Relaxed point defects in Sr4Al6O12Se (I-43m)

Each is one defect in a periodic cell, named by the atoms that it adds and removes. Nearby atoms may have rearranged, and its site needn't be the most stable one. Unless it was free, the lattice is the bulk crystal's, which may come from another functional.

Se in place of one Sr atom (Al24O48Se5Sr15, charge -3, atomic moments summing to 0.6 μB), relaxed in r2SCAN:
92
Lattice="-9.318 -9.318 0 -9.318 0 -9.318 0 -9.318 -9.318" pbc="T T T"
Sr -11.037 -10.976 -16.866
O -10.773 -10.803 -14.353
O -7.762 -7.746 -14.191
Al -9.272 -11.627 -13.994
Se -13.969 -13.893 -13.893
Al -11.634 -9.337 -13.931
Al -6.959 -9.245 -13.948
Al -9.272 -6.963 -13.947
O -10.706 -7.916 -13.587
O -7.889 -10.684 -13.545
O -9.655 -12.585 -12.586
O -12.471 -9.75 -12.447
O -6.146 -8.919 -12.417
O -8.98 -6.246 -12.351
Sr -12.061 -12.192 -12.194
Sr -6.512 -6.494 -12.233
Al -9.274 -13.994 -11.629
Al -13.94 -9.28 -11.632
Al -4.649 -9.277 -11.625
Al -9.277 -4.695 -11.642
Sr -16.671 -11.266 -11.272
Sr -7.449 -11.089 -11.089
Sr -11.062 -7.438 -11.13
Sr -11.035 -16.871 -10.982
O -10.776 -14.355 -10.807
O -13.574 -7.787 -10.812
O -4.177 -7.828 -10.771
O -7.794 -4.297 -10.81
O -7.892 -13.546 -10.685
O -5.034 -10.672 -10.675
O -14.392 -10.648 -10.651
O -10.71 -4.973 -10.715
O -12.468 -12.442 -9.753
O -6.183 -6.207 -9.715
Al -11.635 -13.929 -9.34
Al -13.938 -11.629 -9.283
Al -4.65 -11.623 -9.281
Se -9.347 -9.323 -9.331
Al -4.663 -6.972 -9.335
Al -13.927 -6.945 -9.296
Al -6.98 -4.707 -9.321
Al -11.623 -4.625 -9.281
Al -6.959 -13.946 -9.247
O -6.15 -12.412 -8.925
O -12.408 -6.134 -8.917
O -3.36 -5.922 -8.91
O -6.027 -3.296 -8.915
Se -0.479 -8.185 -8.195
O -10.702 -13.587 -7.923
O -14.165 -7.869 -7.873
O -5.026 -7.914 -7.916
O -7.933 -5.116 -7.918
O -13.574 -10.807 -7.792
O -4.178 -10.771 -7.833
O -10.764 -4.169 -7.832
O -7.758 -14.191 -7.746
Sr -7.48 -7.559 -7.565
Sr -11.067 -11.135 -7.44
Al -9.27 -13.945 -6.966
Al -4.662 -9.334 -6.976
Al -9.315 -4.619 -6.97
Al -13.927 -9.292 -6.948
Sr -2.682 -6.547 -6.551
Sr -6.513 -12.229 -6.498
Sr -12.235 -6.466 -6.469
Sr -6.326 -2.795 -6.424
O -8.979 -12.349 -6.25
O -6.178 -9.714 -6.206
O -12.411 -8.912 -6.134
O -8.803 -3.178 -6.118
O -9.765 -6.016 -6.021
O -3.354 -8.911 -5.93
O -5.902 -0.464 -5.898
O -0.47 -5.785 -5.787
O -7.927 -7.91 -5.121
O -10.714 -10.714 -4.978
Al -9.279 -11.639 -4.7
Al -6.98 -9.316 -4.71
Al -11.623 -9.278 -4.628
Al -9.313 -6.965 -4.625
Se -4.568 -4.651 -4.643
O -7.799 -10.802 -4.301
O -10.758 -7.832 -4.174
O -0.297 -3.388 -3.392
O -6.03 -8.911 -3.296
O -3.324 -0.407 -3.311
O -8.802 -6.117 -3.181
Sr -6.323 -6.415 -2.803
Sr -2.668 -2.751 -2.756
Se -0.648 -1.01 -1.011
O -5.901 -5.894 -0.469
O -3.33 -3.314 -0.415

Se in place of one Al atom (Al23O48Se5Sr16, charge +1), loosely relaxed in r2SCAN:
92
Lattice="-9.318 -9.318 0 -9.318 0 -9.318 0 -9.318 -9.318" pbc="T T T"
Sr -16.915 -17.013 -16.906
Sr -11.172 -11.169 -16.717
O -7.858 -7.895 -14.428
O -10.745 -10.805 -14.264
Al -9.274 -6.961 -14.056
Al -11.61 -9.317 -13.977
Al -6.953 -9.317 -13.977
Se -13.922 -13.933 -13.95
Al -9.272 -11.673 -13.897
O -10.747 -7.828 -13.685
O -7.857 -10.739 -13.523
O -6.073 -8.809 -12.56
O -8.958 -6.047 -12.603
O -12.498 -9.671 -12.523
O -9.578 -12.5 -12.367
Sr -12.13 -12.128 -12.186
Sr -6.475 -6.385 -12.192
Al -13.968 -9.344 -11.652
Al -4.643 -9.26 -11.672
Al -9.234 -14.011 -11.581
Al -9.379 -4.64 -11.644
Sr -11.169 -7.465 -11.23
Sr -11.08 -16.91 -11.064
Sr -16.823 -11.14 -11.12
Sr -7.595 -10.942 -11.047
O -14.357 -10.784 -10.764
O -5.131 -10.665 -10.763
O -13.592 -7.873 -10.796
O -7.916 -4.264 -10.762
O -10.625 -14.474 -10.68
O -4.191 -7.85 -10.746
O -10.846 -5.028 -10.749
O -7.702 -13.612 -10.634
O -12.502 -12.562 -9.774
O -6.093 -6.087 -9.729
Al -11.594 -13.975 -9.318
Se -6.622 -13.977 -9.318
Al -13.949 -11.683 -9.323
Al -4.786 -11.527 -9.305
Se -9.414 -9.132 -9.35
Al -14.103 -7.107 -9.332
Al -4.631 -6.951 -9.315
Al -11.799 -4.658 -9.318
Al -7.012 -4.659 -9.32
Se -9.403 -0.176 -9.298
O -6.458 -12.112 -8.869
O -3.189 -6.067 -8.864
O -12.797 -6.032 -8.906
O -6.09 -3.234 -8.91
O -7.702 -14.345 -8.003
O -10.624 -13.479 -7.957
O -13.513 -10.783 -7.892
O -14.449 -7.966 -7.872
O -5.036 -7.85 -7.872
O -7.92 -5.051 -7.879
O -10.849 -4.285 -7.886
O -4.273 -10.762 -7.841
Sr -11.084 -11.045 -7.574
Sr -7.5 -7.491 -7.519
Al -9.233 -13.944 -7.056
Al -13.963 -9.373 -6.964
Al -4.646 -9.291 -6.986
Al -9.381 -4.674 -6.993
Sr -2.811 -6.507 -6.455
Sr -12.235 -6.446 -6.489
Sr -6.474 -2.929 -6.449
Sr -6.407 -12.071 -6.312
O -0.26 -6.138 -6.271
O -8.8 -12.604 -6.066
O -6.091 -9.665 -6.094
O -3.174 -8.965 -6.117
O -12.532 -8.885 -6.086
O -9.781 -6.116 -6.096
O -6.076 -0.505 -6.078
O -8.956 -3.267 -6.034
O -10.7 -10.73 -5.15
O -7.852 -7.843 -5.044
Al -9.313 -11.668 -4.672
Al -11.613 -9.318 -4.66
Al -7.005 -9.316 -4.66
Se -4.604 -4.71 -4.68
Al -9.314 -6.966 -4.648
O -7.852 -10.788 -4.278
O -10.701 -7.905 -4.172
O -6.098 -8.967 -3.221
O -8.803 -6.036 -3.25
O -0.461 -3.195 -3.22
O -3.211 -0.432 -3.232
Sr -6.405 -6.559 -3.009
Sr -2.916 -2.872 -2.829
O -6.459 -6.525 -0.45
O -3.484 -3.289 -0.417

Sr in place of one O atom (Al24O47Se4Sr17, charge +2), loosely relaxed in r2SCAN:
92
Lattice="-9.318 -9.318 0 -9.318 0 -9.318 0 -9.318 -9.318" pbc="T T T"
Sr -16.64 -16.605 -17.162
Sr -11.401 -11.372 -16.944
Sr -9.231 -9.388 -15.766
O -6.391 -9.504 -15.509
O -9.454 -6.362 -15.519
O -10.764 -10.783 -14.512
Se -13.905 -13.894 -14.009
Al -11.689 -9.371 -13.979
Al -9.359 -11.706 -13.948
Al -7.07 -9.085 -13.911
Al -9.069 -7.088 -13.942
O -10.544 -8.063 -13.697
O -8.059 -10.553 -13.632
O -8.839 -6.095 -12.55
O -9.783 -12.543 -12.52
O -12.512 -9.757 -12.524
O -6.067 -8.818 -12.543
Sr -6.321 -6.311 -12.097
Sr -12.222 -12.211 -12.002
Al -9.305 -4.66 -11.653
Al -9.319 -13.966 -11.612
Al -13.947 -9.306 -11.623
Al -4.639 -9.292 -11.644
Sr -11.02 -7.573 -11.176
Sr -11.122 -16.796 -11.13
Sr -16.785 -11.131 -11.118
Sr -7.559 -11.028 -11.131
O -7.819 -13.499 -10.857
O -5.101 -10.76 -10.821
O -13.487 -7.817 -10.838
O -10.764 -5.119 -10.807
O -10.737 -14.32 -10.664
O -14.298 -10.736 -10.686
O -4.245 -7.859 -10.735
O -7.867 -4.262 -10.749
O -6.015 -6.013 -9.718
O -12.53 -12.532 -9.531
Al -6.965 -13.906 -9.404
Al -4.692 -11.619 -9.37
Al -13.908 -6.965 -9.385
Al -11.618 -4.693 -9.356
Al -4.64 -6.981 -9.28
Al -6.984 -4.638 -9.292
Al -11.631 -13.999 -9.205
Al -13.995 -11.625 -9.22
Se -9.372 -9.362 -9.243
O -6.099 -12.502 -8.913
O -3.167 -6.154 -8.869
O -12.525 -6.078 -8.868
O -6.159 -3.155 -8.906
O -7.912 -14.305 -8.002
O -14.342 -7.92 -7.994
O -4.33 -10.688 -7.941
O -10.673 -4.295 -7.943
O -5.105 -7.831 -7.837
O -7.813 -5.075 -7.826
O -10.802 -13.692 -7.692
O -13.704 -10.807 -7.698
Sr -11.197 -11.193 -7.477
Sr -7.535 -7.523 -7.464
Al -4.669 -9.274 -6.981
Al -9.264 -4.636 -6.978
Al -9.27 -14.067 -6.945
Al -14.097 -9.281 -6.944
Sr -6.49 -12.127 -6.465
Sr -6.365 -2.88 -6.454
Sr -12.127 -6.492 -6.435
Sr -2.815 -6.412 -6.437
O -3.169 -8.9 -6.137
O -8.863 -3.136 -6.13
O -8.88 -12.673 -5.984
O -6.063 -9.71 -6.037
O -12.709 -8.888 -5.974
O -9.7 -6.027 -6.031
O -10.766 -10.759 -5.088
O -7.848 -7.841 -5.004
Se -4.634 -4.654 -4.659
Al -9.328 -11.658 -4.635
Al -11.668 -9.323 -4.641
Al -6.986 -9.312 -4.615
Al -9.317 -6.976 -4.621
O -10.771 -7.87 -4.281
O -7.892 -10.751 -4.243
O -6.105 -8.94 -3.151
O -0.422 -3.197 -3.174
O -3.173 -0.406 -3.159
O -8.954 -6.127 -3.138
Sr -6.457 -6.455 -2.919
Sr -2.864 -2.861 -2.859
O -6.088 -6.087 -0.411
O -3.204 -3.204 -0.35
Se -9.339 -9.329 -0.042

Sr in place of one O atom (Al24O47Se4Sr17, charge +4), loosely relaxed in r2SCAN:
92
Lattice="-9.318 -9.318 0 -9.318 0 -9.318 0 -9.318 -9.318" pbc="T T T"
Se -9.427 -9.428 -18.548
Sr -16.681 -16.67 -17.527
Sr -11.373 -11.371 -16.873
Sr -9.117 -9.132 -15.61
O -6.434 -9.399 -15.514
O -9.379 -6.437 -15.522
O -10.611 -10.614 -14.491
Se -13.854 -13.854 -14.071
Al -9.326 -11.702 -13.934
Al -11.698 -9.328 -13.936
Al -6.601 -9.648 -13.836
Al -9.639 -6.603 -13.845
O -7.965 -10.605 -13.533
O -10.602 -7.964 -13.548
O -5.984 -8.726 -12.589
O -8.728 -5.985 -12.59
O -9.8 -12.525 -12.517
O -12.512 -9.792 -12.511
Sr -6.23 -6.227 -12.173
Sr -12.224 -12.222 -12.009
Al -9.325 -13.965 -11.634
Al -13.96 -9.325 -11.635
Al -4.601 -9.278 -11.601
Al -9.28 -4.605 -11.601
Sr -11.101 -16.781 -11.154
Sr -16.776 -11.105 -11.152
O -7.834 -13.496 -10.864
Sr -7.639 -11.059 -10.873
O -13.5 -7.835 -10.858
Sr -11.063 -7.641 -10.883
O -5.143 -10.723 -10.802
O -10.721 -5.149 -10.795
O -10.734 -14.331 -10.676
O -14.323 -10.74 -10.685
O -4.205 -7.846 -10.735
O -7.844 -4.21 -10.739
O -6.194 -6.195 -9.757
O -12.417 -12.42 -9.519
Al -6.946 -13.883 -9.429
Al -4.695 -11.605 -9.357
Al -13.887 -6.947 -9.423
Al -11.605 -4.698 -9.353
Al -4.709 -6.984 -9.318
Al -6.983 -4.71 -9.32
Al -11.631 -13.959 -9.24
Al -13.955 -11.633 -9.244
Se -9.398 -9.397 -9.076
O -3.337 -5.999 -8.959
O -6.001 -3.333 -8.967
O -6.161 -12.432 -8.926
O -12.438 -6.16 -8.918
O -7.919 -14.372 -8.066
O -14.386 -7.919 -8.062
O -4.3 -10.666 -7.942
O -10.666 -4.299 -7.938
O -5.027 -7.776 -7.795
O -7.774 -5.025 -7.798
O -10.819 -13.797 -7.693
O -13.795 -10.818 -7.698
Sr -11.252 -11.252 -7.435
Sr -7.53 -7.529 -7.443
Al -9.255 -14.104 -7.006
Al -14.107 -9.257 -7.006
Al -4.65 -9.267 -6.969
Al -9.263 -4.645 -6.969
Sr -3.108 -6.391 -6.608
Sr -6.384 -3.107 -6.612
Sr -6.505 -12.1 -6.436
Sr -12.095 -6.503 -6.431
O -6.068 -9.679 -6.061
O -3.174 -8.86 -6.085
O -9.672 -6.062 -6.056
O -8.853 -3.167 -6.087
O -8.905 -12.77 -5.96
O -12.769 -8.905 -5.964
O -10.769 -10.769 -5.085
O -7.836 -7.838 -4.986
Al -9.336 -11.682 -4.651
Al -11.681 -9.335 -4.655
Se -4.589 -4.589 -4.675
Al -6.992 -9.323 -4.628
Al -9.319 -6.992 -4.627
O -7.879 -10.789 -4.296
O -10.788 -7.877 -4.302
O -0.435 -3.198 -3.175
O -3.195 -0.431 -3.177
O -6.128 -8.962 -3.15
O -8.961 -6.136 -3.143
Sr -6.44 -6.443 -2.997
Sr -2.858 -2.855 -2.84
O -6.034 -6.032 -0.483
O -3.241 -3.243 -0.348

Sr in place of one O atom (Al24O47Se4Sr17, charge +3, atomic moments summing to 0.4 μB), relaxed in r2SCAN:
92
Lattice="-9.318 -9.318 0 -9.318 0 -9.318 0 -9.318 -9.318" pbc="T T T"
Sr -16.651 -16.645 -17.329
Sr -11.405 -11.401 -16.901
Sr -9.254 -9.277 -15.752
O -9.402 -6.456 -15.552
O -6.456 -9.414 -15.546
O -10.717 -10.72 -14.491
Se -13.868 -13.868 -14.066
Al -9.351 -11.698 -13.938
Al -11.694 -9.352 -13.942
Al -6.938 -9.266 -13.882
Al -9.26 -6.941 -13.889
O -8.042 -10.555 -13.57
O -10.552 -8.042 -13.581
O -6.006 -8.736 -12.581
O -8.738 -6.01 -12.584
O -9.783 -12.544 -12.519
O -12.535 -9.777 -12.517
Sr -6.253 -6.251 -12.12
Sr -12.216 -12.214 -12.015
Al -9.324 -13.978 -11.623
Al -13.974 -9.324 -11.625
Al -4.616 -9.278 -11.632
Al -9.28 -4.62 -11.633
Sr -11.111 -16.801 -11.163
Sr -16.795 -11.115 -11.162
Sr -7.592 -11.068 -11.004
Sr -11.069 -7.594 -11.012
O -7.832 -13.519 -10.852
O -5.12 -10.736 -10.823
O -13.52 -7.832 -10.849
O -10.734 -5.125 -10.818
O -10.742 -14.332 -10.674
O -14.325 -10.745 -10.68
O -4.227 -7.849 -10.729
O -7.848 -4.231 -10.733
O -6.145 -6.145 -9.712
O -12.441 -12.443 -9.522
Al -6.956 -13.892 -9.405
Al -4.698 -11.604 -9.371
Al -13.894 -6.957 -9.401
Al -11.603 -4.699 -9.368
Al -4.679 -6.983 -9.29
Al -6.982 -4.679 -9.293
Al -11.626 -13.967 -9.224
Al -13.965 -11.626 -9.226
Se -9.371 -9.373 -9.162
O -6.147 -12.445 -8.932
O -12.449 -6.145 -8.925
O -3.28 -6.04 -8.913
O -6.041 -3.278 -8.92
O -7.906 -14.336 -8.015
O -4.309 -10.665 -7.953
O -14.344 -7.908 -8.014
O -10.664 -4.306 -7.951
O -5.032 -7.785 -7.785
O -7.782 -5.028 -7.786
O -10.806 -13.759 -7.686
O -13.758 -10.807 -7.689
Sr -11.222 -11.223 -7.464
Sr -7.51 -7.508 -7.467
Al -9.264 -14.112 -6.963
Al -14.114 -9.265 -6.963
Al -4.635 -9.266 -6.969
Al -9.263 -4.629 -6.968
Sr -2.988 -6.383 -6.525
Sr -6.376 -2.993 -6.529
Sr -6.518 -12.106 -6.45
Sr -12.104 -6.516 -6.444
O -3.134 -8.876 -6.116
O -8.87 -3.128 -6.116
O -8.9 -12.753 -5.951
O -6.036 -9.693 -6.041
O -12.755 -8.9 -5.952
O -9.688 -6.03 -6.038
O -10.778 -10.778 -5.091
O -7.834 -7.834 -5.01
Al -9.337 -11.675 -4.645
Al -11.674 -9.336 -4.647
Al -6.986 -9.314 -4.633
Al -9.312 -6.985 -4.633
Se -4.642 -4.644 -4.647
O -7.884 -10.771 -4.309
O -10.772 -7.881 -4.314
O -6.14 -8.964 -3.143
O -8.963 -6.146 -3.139
O -0.408 -3.163 -3.148
O -3.159 -0.404 -3.148
Sr -6.454 -6.457 -2.941
Sr -2.859 -2.858 -2.852
O -6.054 -6.053 -0.426
O -3.234 -3.235 -0.344
Se -0.057 -0.057 -0.014

Sr in place of one O atom (Al24O47Se4Sr17, charge -1, atomic moments summing to 0.3 μB), loosely relaxed in r2SCAN:
92
Lattice="-9.318 -9.318 0 -9.318 0 -9.318 0 -9.318 -9.318" pbc="T T T"
Sr -8.756 -10 -16.729
Sr -16.422 -16.305 -16.512
Sr -11.84 -11.711 -16.363
O -10.541 -10.596 -14.581
Se -13.63 -13.524 -14.284
Al -9.257 -11.651 -14
Al -11.598 -9.29 -14.015
Al -7.168 -9.1 -13.93
Al -9.117 -7.167 -13.933
O -7.799 -10.772 -13.604
O -10.778 -7.791 -13.637
O -9.806 -12.556 -12.631
O -12.426 -9.781 -12.545
O -6.223 -8.839 -12.455
O -8.828 -6.278 -12.4
Sr -6.292 -6.299 -12.206
Sr -12.175 -12.182 -11.92
Al -13.89 -9.359 -11.656
Al -4.697 -9.24 -11.682
Al -9.237 -4.711 -11.701
Al -9.363 -13.938 -11.641
Sr -16.809 -11.052 -11.099
Sr -7.477 -11.01 -11.085
Sr -11.056 -7.447 -11.13
Sr -11.022 -16.876 -10.95
O -7.883 -13.502 -10.852
O -7.777 -4.213 -10.857
O -5.027 -10.687 -10.778
O -13.563 -7.86 -10.832
O -4.228 -7.778 -10.841
O -10.688 -4.976 -10.76
O -10.802 -14.253 -10.698
O -14.256 -10.797 -10.711
O -5.842 -5.819 -9.813
O -12.647 -12.623 -9.481
Al -6.997 -13.861 -9.402
Al -13.897 -6.965 -9.372
Al -4.739 -11.602 -9.348
Se -9.433 -9.373 -9.27
Al -4.611 -6.947 -9.341
Al -11.608 -4.703 -9.315
Al -6.975 -4.594 -9.34
Al -11.661 -14.034 -9.19
Al -14.058 -11.635 -9.185
O -6.29 -12.317 -9.051
O -12.349 -6.25 -9.012
O -3.083 -6.257 -8.848
O -6.271 -3.078 -8.785
O -5.206 -7.869 -7.994
O -7.917 -5.198 -8.004
O -7.863 -14.163 -7.923
O -4.505 -10.732 -7.855
O -14.249 -7.81 -7.89
O -10.77 -4.406 -7.805
O -10.811 -13.673 -7.712
O -13.681 -10.799 -7.694
Sr -11.169 -11.162 -7.41
Sr -7.613 -7.597 -7.412
Al -4.755 -9.226 -7.01
Al -9.244 -4.681 -7.006
Al -9.27 -13.905 -6.931
Al -14.042 -9.253 -6.947
Sr -6.552 -12.012 -6.607
Sr -12.091 -6.502 -6.526
Sr -2.566 -6.482 -6.349
O -8.965 -12.339 -6.228
O -8.779 -3.186 -6.17
Sr -6.194 -2.841 -6.2
O -6.233 -9.588 -6.146
O -12.556 -8.909 -6.098
O -3.33 -8.927 -6.053
O -6.275 -0.225 -6.128
O -9.629 -6.078 -6.03
O -0.084 -5.984 -5.908
O -10.73 -10.676 -5.01
O -7.905 -7.866 -4.912
Al -9.312 -11.621 -4.68
Al -11.681 -9.272 -4.639
Al -7.002 -9.317 -4.613
Al -9.352 -6.971 -4.561
Se -4.537 -4.724 -4.542
O -7.863 -10.775 -4.215
O -10.831 -7.815 -4.196
O -0.385 -3.399 -3.413
O -3.352 -0.42 -3.318
O -6.032 -8.999 -3.213
O -8.969 -6.125 -3.095
Sr -6.47 -6.537 -2.774
Sr -2.688 -2.74 -2.646
Se -0.987 -1.085 -0.516
O -5.947 -5.913 -0.366
O -3.429 -3.406 -0.217

Sr in place of one Se atom (Al24O48Se3Sr17, charge +2), relaxed in r2SCAN:
92
Lattice="-9.318 -9.318 0 -9.318 0 -9.318 0 -9.318 -9.318" pbc="T T T"
Sr -9.717 -10.744 -17.225
Sr -16.669 -16.658 -16.805
Sr -12.293 -12.174 -15.76
O -10.632 -10.692 -14.704
O -7.827 -7.826 -14.426
Se -14.015 -13.866 -14.104
Al -11.592 -9.321 -14.062
Al -9.254 -11.613 -14.045
Al -6.975 -9.287 -14.008
Al -9.282 -6.97 -14.008
O -10.71 -7.896 -13.622
O -7.89 -10.693 -13.513
O -9.837 -12.585 -12.736
O -12.474 -9.832 -12.642
O -6.008 -8.855 -12.635
O -8.909 -6.118 -12.531
Sr -6.416 -6.431 -12.195
Sr -12.214 -12.225 -11.969
Al -9.359 -13.942 -11.728
Al -13.879 -9.3 -11.71
Al -4.604 -9.243 -11.684
Al -9.271 -4.64 -11.675
Sr -16.671 -11.153 -11.308
Sr -11.077 -16.775 -11.191
Sr -10.988 -7.481 -11.155
Sr -7.466 -11.063 -11.072
O -7.905 -13.543 -10.853
O -4.204 -7.735 -10.907
O -10.818 -14.283 -10.822
O -14.277 -10.752 -10.794
O -13.445 -7.868 -10.784
O -7.797 -4.231 -10.845
O -5.066 -10.6 -10.709
O -10.683 -5.028 -10.728
O -5.987 -5.995 -9.772
O -12.656 -12.637 -9.649
Al -6.993 -13.941 -9.412
Al -4.676 -11.602 -9.359
Al -4.592 -6.96 -9.393
Al -13.882 -6.938 -9.355
Al -6.976 -4.632 -9.359
Al -11.651 -14.011 -9.307
Al -14.028 -11.637 -9.306
Se -9.346 -9.358 -9.288
Al -11.596 -4.579 -9.326
O -6.17 -12.45 -9.044
O -3.101 -6.198 -8.91
O -6.209 -3.125 -8.909
O -12.476 -6.006 -8.827
O -5.061 -7.935 -8.038
O -7.92 -5.141 -7.979
O -7.867 -14.299 -7.939
O -10.758 -13.559 -7.901
O -14.279 -7.851 -7.901
O -10.659 -3.937 -7.937
O -4.356 -10.859 -7.797
O -13.602 -10.804 -7.845
Sr -7.465 -7.57 -7.587
Sr -11.143 -11.151 -7.49
Al -9.32 -13.962 -7.028
Al -14.017 -9.336 -7.016
Al -4.678 -9.297 -7.05
Al -9.266 -4.601 -7.039
Sr -6.677 -12.016 -6.639
Sr -12.21 -6.665 -6.432
Sr -2.818 -6.466 -6.45
Sr -6.223 -2.889 -6.421
O -6.17 -9.611 -6.201
O -8.742 -3.11 -6.223
O -6.186 -0.406 -6.189
O -8.97 -12.511 -6.135
O -3.28 -8.913 -6.1
O -0.37 -6.084 -6.131
O -9.835 -5.913 -6.062
O -12.627 -8.995 -6.038
O -10.766 -10.756 -5.074
O -7.898 -7.793 -5.103
Al -9.32 -11.623 -4.682
Al -6.991 -9.24 -4.71
Al -9.356 -6.921 -4.706
Al -11.651 -9.336 -4.643
Se -4.582 -4.715 -4.61
O -10.811 -7.828 -4.362
O -7.87 -10.707 -4.348
O -6.035 -8.911 -3.275
O -8.978 -6.132 -3.198
O -0.366 -3.201 -3.24
O -3.124 -0.408 -3.149
Sr -6.481 -6.449 -2.886
Sr -2.813 -2.865 -2.876
O -6.036 -6.056 -0.43
O -3.28 -3.23 -0.442

Sr in place of one Se atom (Al24O48Se3Sr17, charge -2), relaxed in r2SCAN:
92
Lattice="-9.318 -9.318 0 -9.318 0 -9.318 0 -9.318 -9.318" pbc="T T T"
Sr -16.56 -16.552 -16.492
Sr -11.519 -11.497 -16.373
O -10.824 -10.826 -14.197
O -7.8 -7.802 -14.233
Se -13.944 -13.904 -14.074
Al -9.312 -11.644 -13.92
Al -11.643 -9.315 -13.919
Al -6.988 -9.313 -13.922
Al -9.311 -6.991 -13.926
O -7.848 -10.78 -13.624
O -10.783 -7.846 -13.633
O -9.633 -12.382 -12.38
O -12.373 -9.629 -12.374
O -6.255 -8.983 -12.382
O -8.986 -6.254 -12.386
Sr -12.083 -12.084 -12.099
Sr -6.529 -6.532 -12.124
Al -4.719 -9.333 -11.653
Al -9.331 -4.719 -11.653
Al -9.298 -13.92 -11.649
Sr -16.344 -11.592 -11.575
Al -13.915 -9.3 -11.648
Sr -11.554 -16.386 -11.519
Sr -7.523 -11.116 -11.138
Sr -11.112 -7.525 -11.138
O -10.764 -14.234 -10.774
O -7.82 -13.617 -10.804
O -14.222 -10.779 -10.788
O -5.026 -10.811 -10.807
O -4.391 -7.864 -10.785
O -13.613 -7.828 -10.79
O -10.803 -5.026 -10.795
O -7.859 -4.396 -10.787
O -6.281 -6.284 -9.654
O -12.35 -12.353 -9.637
Al -6.988 -13.982 -9.335
Al -11.651 -13.914 -9.313
Al -13.911 -11.652 -9.314
Al -4.663 -11.648 -9.34
Se -9.324 -9.323 -9.302
Al -13.98 -6.987 -9.326
Al -4.722 -6.984 -9.321
Al -11.648 -4.658 -9.334
Al -6.982 -4.725 -9.32
O -3.372 -5.946 -9.056
O -5.933 -3.384 -9.05
O -6.113 -12.528 -8.973
O -12.528 -6.107 -8.961
O -7.877 -14.28 -7.872
O -4.381 -10.761 -7.872
O -14.282 -7.862 -7.854
O -10.762 -4.358 -7.868
O -10.832 -13.671 -7.808
O -13.666 -10.821 -7.817
O -4.965 -7.803 -7.815
O -7.816 -4.973 -7.824
Sr -11.134 -11.133 -7.504
Sr -7.505 -7.505 -7.504
Al -9.334 -13.938 -6.986
Al -13.935 -9.328 -6.984
Al -4.708 -9.3 -6.987
Al -9.304 -4.703 -6.985
Sr -6.547 -12.089 -6.568
Sr -2.761 -6.561 -6.583
Sr -6.551 -2.761 -6.577
Sr -12.108 -6.533 -6.549
O -9.001 -12.396 -6.258
O -6.254 -9.629 -6.265
O -12.391 -8.993 -6.258
O -9.646 -6.243 -6.255
O -3.343 -9.04 -5.964
O -0.292 -5.992 -5.979
O -9.02 -3.346 -5.959
O -5.976 -0.301 -5.964
O -10.788 -10.785 -4.987
O -7.855 -7.849 -4.984
Al -9.313 -11.653 -4.712
Al -11.654 -9.309 -4.71
Al -6.986 -9.324 -4.712
Al -9.332 -6.985 -4.708
Se -4.666 -4.668 -4.676
O -7.804 -10.833 -4.421
O -10.839 -7.801 -4.406
O -5.948 -9.001 -3.366
O -8.999 -5.958 -3.357
O -0.324 -3.367 -3.365
O -3.37 -0.33 -3.367
Sr -6.526 -6.528 -2.875
Sr -2.805 -2.802 -2.89
O -6.123 -6.125 -0.353
O -3.201 -3.199 -0.351
Sr -0.047 -0.132 -0.142

Sr in place of one Se atom (Al24O48Se3Sr17, charge -4), relaxed in r2SCAN:
92
Lattice="-9.318 -9.318 0 -9.318 0 -9.318 0 -9.318 -9.318" pbc="T T T"
Sr -9.292 -9.326 -18.545
Sr -11.532 -11.521 -16.455
Sr -16.422 -16.422 -16.443
O -10.825 -10.829 -14.244
O -7.813 -7.812 -14.238
Se -13.988 -13.98 -14.058
Al -9.323 -11.655 -13.932
Al -11.653 -9.327 -13.932
Al -6.985 -9.315 -13.93
Al -9.316 -6.986 -13.931
O -7.844 -10.795 -13.665
O -10.796 -7.845 -13.668
O -9.639 -12.355 -12.367
O -12.355 -9.641 -12.367
O -6.283 -9 -12.365
O -9.005 -6.286 -12.365
Sr -12.121 -12.123 -12.119
Sr -6.52 -6.518 -12.117
Al -9.334 -13.923 -11.666
Al -13.921 -9.333 -11.666
Al -4.716 -9.307 -11.666
Al -9.304 -4.717 -11.665
Sr -16.52 -11.437 -11.461
Sr -11.424 -16.537 -11.441
Sr -7.501 -11.14 -11.139
Sr -11.135 -7.5 -11.139
O -10.847 -14.24 -10.862
O -14.238 -10.843 -10.853
O -4.399 -7.799 -10.853
O -7.788 -4.405 -10.862
O -7.866 -13.664 -10.79
O -4.974 -10.779 -10.795
O -13.663 -7.862 -10.794
O -10.77 -4.973 -10.786
O -12.389 -12.391 -9.652
O -6.248 -6.251 -9.652
Al -11.65 -13.937 -9.344
Al -6.989 -13.915 -9.323
Al -13.934 -11.652 -9.339
Al -4.725 -11.651 -9.325
Se -9.324 -9.317 -9.338
Al -13.913 -6.988 -9.324
Al -4.703 -6.989 -9.34
Al -11.649 -4.724 -9.319
Al -6.988 -4.706 -9.342
O -6.3 -12.34 -9.035
O -12.337 -6.301 -9.033
O -3.343 -5.977 -9.015
O -5.969 -3.354 -9.011
O -10.775 -13.647 -7.882
O -13.646 -10.779 -7.875
O -4.99 -7.858 -7.873
O -7.87 -4.998 -7.885
O -7.791 -14.205 -7.801
O -4.435 -10.842 -7.808
O -14.208 -7.797 -7.807
O -10.85 -4.431 -7.797
Sr -11.133 -11.138 -7.503
Sr -7.505 -7.506 -7.505
Al -9.313 -13.917 -7.001
Al -13.915 -9.314 -6.999
Al -4.723 -9.324 -7
Al -9.327 -4.724 -6.999
Sr -6.552 -12.088 -6.556
Sr -2.755 -6.565 -6.559
Sr -12.094 -6.547 -6.551
Sr -6.565 -2.754 -6.561
O -9.02 -12.35 -6.297
O -6.289 -9.62 -6.297
O -12.349 -9.015 -6.296
O -9.626 -6.291 -6.296
O -3.396 -9.029 -5.94
O -0.296 -5.92 -5.935
O -9.017 -3.409 -5.929
O -5.916 -0.296 -5.93
O -10.761 -10.759 -4.988
O -7.879 -7.878 -4.989
Al -9.305 -11.65 -4.728
Al -11.649 -9.303 -4.726
Al -6.989 -9.334 -4.728
Al -9.335 -6.988 -4.727
Se -4.661 -4.663 -4.669
O -7.779 -10.861 -4.43
O -10.861 -7.777 -4.42
O -5.922 -9.024 -3.412
O -9.017 -5.917 -3.417
O -0.296 -3.398 -3.411
O -3.397 -0.299 -3.411
Sr -6.628 -6.628 -2.698
Sr -2.69 -2.692 -2.694
O -5.894 -5.895 -0.291
O -3.422 -3.423 -0.287
